Relaxed structures: amorphous In66Zn28Hf6 oxide

A learned potential made each cell by melting and quenching, and DFT then relaxed it at 0 K.

A cell of the glass, with its volume free (Hf2In28O58Zn12), relaxed in r2SCAN+rVV10:
100
Lattice="10.9379 0 0 0 10.9379 0 0 0 10.9379" pbc="T T T"
O 3.131 0.613 0.028
O 8.929 2.239 0.518
O 6.213 3.284 0.647
O 3.396 3.368 0.627
O 8.359 5.173 0.695
Zn 4.67 1.885 0.84
O 10.68 10.601 0.926
O 4.822 6.211 1.039
O 2.228 9.039 0.995
O 8.01 10.004 1.005
O 1.817 5.992 1.27
In 10.35 5.565 1.528
Zn 4.855 4.399 1.626
Zn 6.77 0.363 1.721
In 0.208 1.637 1.68
Hf 7.777 3.613 1.887
O 10.447 7.564 1.928
Zn 2.265 4.245 1.978
Zn 9.521 9.191 1.995
In 3.325 10.372 2.074
O 0.443 3.703 2.235
O 4.907 0.714 2.386
In 1.613 7.718 2.474
In 5.412 7.11 2.725
O 7.394 1.827 2.859
O 1.849 0.752 2.962
O 6.398 4.708 2.988
O 9.117 4.633 3.244
O 3.93 8.628 3.177
O 7.276 7.611 3.338
O 3.678 3.879 3.388
O 10.277 1.632 3.614
O 9.215 10.193 3.65
O 1.325 6.129 3.904
Zn 2.711 2.186 4.096
Zn 8.21 6.092 4.169
O 0.928 8.733 4.211
In 0.284 10.687 4.226
Zn 5.36 0.961 4.269
In 10.633 3.606 4.361
O 6.223 10.193 4.512
In 8.324 1.212 4.579
O 4.772 6.473 4.693
In 7.964 8.998 4.816
In 5.836 4.361 4.946
In 2.969 5.317 4.891
O 1.66 3.443 5.178
O 9.266 7.406 5.191
In 4.837 8.704 5.178
O 3.68 1.038 5.351
O 6.203 2.315 5.446
Hf 0.263 7.109 5.412
O 9.196 2.629 5.863
O 10.58 5.098 5.985
O 7.374 5.343 5.969
O 0.612 0.464 6.126
O 8.581 10.75 6.214
O 3.215 9.068 6.312
O 4.256 4.274 6.412
O 6.585 8.492 6.55
O 1.968 6.164 6.62
In 2.478 0.024 6.848
In 4.658 2.136 6.961
O 0.327 8.365 6.963
In 8.934 4.394 7.077
In 1.342 4.013 7.156
Zn 7.105 6.828 7.335
In 9.992 1.076 7.369
In 7.128 10.331 7.631
O 5.256 0.218 7.83
O 2.651 1.91 7.833
In 2.257 7.985 7.815
O 10.65 3.032 8.03
O 8.831 6.478 8.273
In 4.392 5.01 8.398
In 9.935 8.27 8.549
O 8.203 1.064 8.735
O 5.053 3.056 8.833
O 2.609 9.935 8.769
O 8.173 3.876 8.989
O 2.349 4.387 8.972
O 6.102 6.152 8.987
O 10.54 10.489 8.979
O 3.42 6.8 9.123
O 8.091 9.176 9.153
O 0.795 7.917 9.605
In 6.833 2.427 9.706
In 4.446 10.56 9.668
Zn 7.888 5.664 9.848
In 2.53 2.439 9.869
In 10.045 3.365 10.011
In 1.683 6.073 10.181
Zn 4.919 7.117 10.323
O 10.752 5.222 10.403
In 1.204 9.971 10.381
In 9.125 0.191 10.463
O 0.636 2.027 10.601
O 6.045 0.716 10.703
Zn 6.966 9.076 10.677
O 5.137 8.943 10.765

A cell of the glass, with its volume free (Hf3In28O60Zn12), relaxed in r2SCAN+rVV10:
103
Lattice="10.9526 0 0 0 10.9526 0 0 0 10.9526" pbc="T T T"
O 10.335 10.906 0.06
O 1.959 5.571 0.2
Zn 4.158 5.223 0.47
In 7.085 3.657 0.599
O 9.904 5.261 0.577
Hf 0.614 4.188 0.905
In 2.253 7.555 0.889
Zn 9.03 1.287 1.138
O 10.763 2.289 1.122
O 4.617 0.518 1.176
O 2.518 2.971 1.205
O 5.097 3.788 1.344
O 8.29 8.188 1.347
O 7.2 5.748 1.532
O 4.129 6.752 1.721
O 1.814 10.255 1.767
O 5.786 9.193 1.915
Zn 9.13 6.431 1.962
In 1.494 1.335 2.07
O 7.659 0.696 2.18
In 6.194 7.262 2.519
O 8.164 3.367 2.595
In 7.762 9.746 2.743
O 0.359 4.352 2.837
O 1.645 7.42 2.928
In 3.985 3.255 3.008
In 4.607 10.588 3.049
In 0.85 9.341 3.347
O 9.801 9.384 3.335
O 3.257 1.279 3.437
Zn 7.127 1.739 3.695
Zn 6.967 4.458 3.701
O 9.77 6.55 3.779
In 3.621 6.842 3.823
O 0.501 1.518 3.883
In 9.963 3.037 3.861
O 2.939 4.648 4.108
O 5.596 5.973 4.095
O 7.339 8.179 4.127
O 5.676 2.945 4.238
In 0.814 5.829 4.26
O 4.108 8.91 4.273
O 6.253 10.865 4.463
Hf 9.195 8.249 4.944
O 8.611 1.953 5.07
In 2.125 0.986 5.167
O 1.393 9.94 5.246
O 10.877 4.242 5.519
O 7.905 4.771 5.452
O 2.516 6.617 5.568
O 10.927 7.471 5.887
O 9.199 10.038 5.885
Zn 7.715 0.376 6.023
In 5.243 9.567 5.977
Zn 5.224 2.496 6.135
Zn 3.282 4.813 6.083
In 6.403 6.077 6.056
O 3.929 1.062 6.31
In 9.716 5.754 6.526
Zn 8.118 3.153 6.589
O 8.235 7.24 6.607
In 1.883 8.351 6.57
O 5.099 4.469 6.823
O 1.253 1.258 7.008
O 5.583 7.619 7.092
O 6.79 1.949 7.193
In 0.262 3.089 7.306
O 3.629 9.351 7.314
O 6.709 10.22 7.337
In 10.564 10.685 7.265
O 2.143 4.098 7.49
O 9.305 4.125 7.793
O 9.825 1.537 8.024
In 2.998 0.292 8.081
In 7.519 8.525 8.219
O 2.233 7.14 8.316
O 1.2 9.73 8.303
O 10.912 6.081 8.488
O 9.548 9.32 8.572
In 4.174 7.734 8.749
Zn 5.492 4.362 8.755
Zn 0.034 7.969 8.887
Hf 1.862 5.316 9.029
In 6.775 1.098 9.094
O 4.672 0.324 9.371
O 3.996 5.499 9.492
In 9.221 5.247 9.568
O 0.525 3.712 9.716
O 8.549 7.277 9.672
O 7.097 4.963 9.811
O 5.899 8.053 9.841
O 1.999 1.075 9.942
In 10.519 1.778 9.943
O 5.573 2.764 9.88
O 7.335 10.369 10.225
O 8.357 2.286 10.49
O 3.282 8.87 10.542
In 1.417 10.085 10.539
Zn 6.998 6.751 10.749
In 9.144 9.196 10.693
In 3.909 1.905 10.793
O 0.428 8.243 10.864
In 5.323 9.855 10.89

A cell of the glass, with its volume free (Hf2In28O58Zn12), relaxed in r2SCAN+rVV10:
100
Lattice="10.9715 0 0 0 10.9715 0 0 0 10.9715" pbc="T T T"
O 9.8 5.85 0.064
In 5.95 7.122 0.079
O 4.809 8.795 0.334
In 5.566 1.728 0.37
O 6.777 5.28 0.636
O 1.405 5.026 0.672
In 2.306 10.664 0.782
In 0.406 7.033 0.995
In 10.525 1.735 1.141
O 4.353 5.825 1.098
In 8.589 4.546 1.229
O 6.629 10.925 1.257
Zn 9.876 9.892 1.446
O 7.116 2.859 1.535
O 2.055 8.034 1.785
O 9.798 8.109 1.915
In 5.421 4.224 2.051
O 4.601 2.286 2.223
In 5.326 9.546 2.208
O 0.711 10.427 2.159
O 9.924 3.546 2.516
O 9.382 0.584 2.572
O 1.22 2.127 2.603
In 0.981 4.222 2.628
O 3.428 10.376 2.553
In 3.426 6.777 2.697
In 7.381 1.184 2.821
O 5.303 7.661 3.088
O 2.882 4.799 3.167
O 0.244 6.134 3.24
O 8.245 5.671 3.344
In 1.719 9.144 3.604
In 0.254 0.728 3.841
In 3.909 1.078 3.786
Hf 9.509 7.391 3.759
O 5.846 10.903 3.889
O 5.444 4.841 4.066
Zn 9.023 4.034 4.191
O 7.824 8.358 4.27
O 7.671 2.386 4.453
In 6.561 6.641 4.482
O 2.652 7.511 4.587
O 10.826 8.836 4.614
O 2.194 0.043 4.818
In 3.417 4.34 5.061
Zn 0.88 6.402 5.141
Zn 6.664 9.632 5.109
O 4.327 2.498 5.285
O 10.507 1.235 5.611
In 6.248 3.469 5.554
O 9.82 6.532 5.625
O 1.424 4.315 5.796
O 9.286 3.691 6.04
In 8.534 1.44 6.242
Zn 3.72 7.814 6.177
O 5.762 7.962 6.198
O 6.873 5.402 6.282
O 3.784 5.706 6.631
Zn 10.329 8.314 6.6
O 7.438 10.576 6.623
In 0.107 2.898 6.864
In 2.264 10.832 6.897
O 1.074 7.217 6.999
O 6.836 2.372 7.179
In 8.867 5.449 7.221
Zn 5.53 6.212 7.45
O 3.164 9.038 7.535
Zn 7.145 8.654 7.593
In 1.898 5.369 7.651
O 0.338 9.771 7.719
O 3.926 0.836 7.848
In 5.95 0.655 7.876
O 1.344 1.478 7.891
O 8.744 7.613 7.904
O 9.571 1.679 8.122
O 10.807 4.723 8.086
Hf 1.498 8.291 8.774
O 6.069 9.718 8.849
O 7.993 4.515 8.926
In 10.835 0.33 9.106
Zn 8.31 2.633 9.238
O 2.136 3.848 9.204
O 5.228 6.11 9.311
O 2.361 6.571 9.347
In 2.903 1.92 9.363
Zn 4.241 9.702 9.603
O 6.932 1.266 9.734
Zn 6.298 4.474 9.722
Zn 9.189 7.394 9.869
O 2.308 9.686 9.941
In 0.085 4.398 10.094
O 0.025 8.084 10.122
O 4.725 3.399 10.263
In 3.352 5.113 10.433
In 7.498 10.256 10.419
O 3.939 0.619 10.677
O 1.093 1.21 10.685
O 7.695 8.228 10.727
O 9.526 10.854 10.737
O 9.631 3.041 10.784

A cell of the glass, with its volume free (Hf3In28O59Zn11), relaxed in r2SCAN+rVV10:
101
Lattice="10.8833 0 0 0 10.8833 0 0 0 10.8833" pbc="T T T"
In 9.166 2.285 0.397
In 7.469 7.468 0.473
O 0.844 9.704 0.496
In 10.429 5.762 0.582
O 4.731 0.085 0.692
O 6.217 5.681 0.701
In 1.126 0.859 0.786
O 3.237 7.719 0.826
Zn 9.813 9.624 0.926
In 2.81 3.702 1.184
O 9.95 0.739 1.435
O 7.14 2.661 1.389
O 9.582 4.057 1.4
O 9.078 6.938 1.676
O 5.989 8.138 1.774
In 3.893 9.442 1.841
O 1.179 5.341 1.866
O 1.292 2.586 2.11
In 5.856 1.083 2.26
O 2.279 0.053 2.445
O 4.016 2.332 2.444
O 7.511 10.719 2.37
O 3.969 5.05 2.523
Zn 5.569 6.343 2.483
O 9.922 9.374 2.849
Zn 8.249 4.188 2.859
In 2.538 6.548 2.855
Zn 0.095 4.045 3.111
Zn 6.739 9.186 3.233
In 9.188 0.566 3.384
O 2.601 8.513 3.403
O 5.011 10.2 3.464
O 6.693 5.043 3.664
In 9.451 7.51 3.735
In 0.925 9.685 3.718
Hf 2.256 1.645 3.761
In 5.03 3.669 3.828
O 9.068 2.687 3.892
O 9.752 5.458 4.027
O 4.876 7.178 4.192
O 0.366 0.76 4.279
O 6.136 1.937 4.305
O 1.117 3.275 4.673
O 7.562 8.05 4.676
O 2.022 6.123 4.849
In 4.061 8.983 4.93
O 3.575 2.616 5.046
O 10.866 8.394 5.117
O 2.873 0.089 5.234
O 8.501 0.376 5.375
Hf 6.232 6.267 5.371
In 7.839 2.398 5.562
Zn 10.808 2.08 5.721
In 2.613 4.406 5.663
In 4.801 1.06 5.91
O 4.878 4.736 5.863
Zn 9.73 5.277 5.902
Zn 1.266 7.379 6.1
In 7.662 9.642 6.271
O 5.509 9.972 6.268
O 7.831 5.528 6.539
O 9.548 3.335 6.643
O 2.83 8.583 6.597
O 5.603 7.333 6.923
O 6.318 2.308 6.982
In 1.962 10.437 7.139
O 0.705 1.214 7.331
O 0.084 6.202 7.33
O 2.589 4.1 7.719
O 8.176 8.287 7.744
O 3.696 1.568 7.794
In 4.756 3.565 7.828
In 4.604 8.75 8.08
O 8.367 0.142 8.178
In 7.035 6.505 8.275
O 0.416 9.396 8.354
In 9.442 4.275 8.501
Zn 10.228 0.21 8.573
Zn 7.09 1.501 8.601
In 9.984 7.757 8.643
In 1.515 2.49 8.818
In 1.766 5.649 8.922
O 5.768 10.478 8.924
O 5.708 5.014 8.986
O 3.18 7.254 8.953
O 3.072 10.083 9.016
Zn 7.442 9.625 9.274
O 8.762 6.014 9.525
O 5.498 2.357 9.648
O 8.163 3.01 9.566
O 0.354 4.187 9.553
Hf 4.292 0.743 9.747
O 6.03 7.8 9.685
O 10.775 1.506 9.943
O 0.516 6.989 10.073
In 1.909 8.61 10.081
O 3.173 4.817 10.397
O 8.791 8.841 10.395
O 2.649 1.888 10.499
In 4.499 6.443 10.461
In 6.51 3.859 10.665

A cell of the glass, with its volume free (Hf2In28O58Zn12), relaxed in r2SCAN+rVV10:
100
Lattice="10.8809 0 0 0 10.8809 0 0 0 10.8809" pbc="T T T"
In 1.735 2.906 0.033
In 7.469 3.964 0.007
In 10.384 5.173 0.034
In 3.818 0.512 0.435
In 2.568 6.116 0.531
O 7.212 8.334 0.526
O 7.734 0.675 0.784
O 9.661 7.11 0.772
O 10.309 10.043 0.816
Zn 4.622 3.849 1.027
In 5.561 7.001 1.21
O 0.223 1.907 1.309
O 1.177 4.615 1.287
O 3.4 2.341 1.384
O 9.046 4.224 1.394
O 1.669 7.756 1.737
O 6.375 3.557 1.787
O 2.481 10.672 1.943
O 4.019 5.537 1.971
In 8.456 7.884 2.314
In 0.425 0.04 2.389
In 6.824 1.583 2.367
O 5.159 0.404 2.514
O 6.987 6.372 2.647
Zn 0.383 3.497 2.679
O 4.962 8.191 2.853
In 3.095 8.936 2.887
In 7.978 4.474 3.242
O 7.938 9.637 3.269
In 3.306 1.427 3.354
Zn 3.004 4.897 3.485
In 0.537 7.343 3.49
O 2.118 3.218 3.777
O 0.009 9.374 3.816
O 9.461 6.728 3.931
O 9.907 3.711 4.04
In 5.955 9.73 3.964
O 7.189 2.565 4.148
O 1.109 0.953 4.178
Zn 5.667 6.571 4.217
O 1.379 5.669 4.392
O 3.634 10.449 4.535
O 2.25 8.166 4.683
Zn 9.164 9.811 4.785
Zn 10.441 2.041 4.968
O 4.225 5.464 4.986
O 4.237 2.355 5.115
O 7.053 5.158 5.051
O 6.293 8.057 5.338
In 1.547 10.138 5.373
Zn 8.023 6.988 5.457
O 9.453 0.614 5.575
Zn 7.79 1.521 5.646
In 10.57 5.064 5.563
O 6.482 0.009 5.684
In 5.575 3.857 5.761
In 2.242 2.878 5.919
In 2.783 6.625 6.039
In 4.476 0.494 6.33
O 8.752 8.692 6.331
O 0.224 3.203 6.492
O 2.373 0.899 6.759
O 9.138 5.977 6.768
O 0.897 6.305 6.975
O 8.173 2.744 7.234
In 6.779 9.245 7.162
O 0.941 9.385 7.172
O 2.945 4.142 7.421
In 10.379 7.865 7.357
O 5.422 1.999 7.461
O 4.686 9.696 7.512
Zn 7.96 4.738 7.646
O 5.963 4.595 7.764
O 3.557 7.017 7.92
Zn 10.161 2.734 8.23
In 1.454 0.129 8.502
Zn 1.573 5.211 8.493
O 6.746 7.603 8.524
Hf 7.085 1.735 8.665
In 4.163 3.061 8.785
O 7.339 10.674 8.779
In 5.156 6.133 8.888
O 10.624 1.021 9.039
In 3.765 8.816 9.125
O 9.679 8.274 9.239
O 0.466 3.842 9.473
O 8.725 5.332 9.505
O 2.818 1.532 9.644
O 8.603 2.555 9.795
Hf 8.12 7.231 9.931
O 1.996 9.582 9.933
O 1.056 6.516 10.009
O 5.844 2.594 10.066
O 3.469 4.404 10.277
O 4.14 7.27 10.549
O 4.928 9.989 10.488
O 6.428 5.772 10.584
Zn 6.825 10.133 10.689
In 9.627 0.995 10.846
In 0.372 8.431 10.755
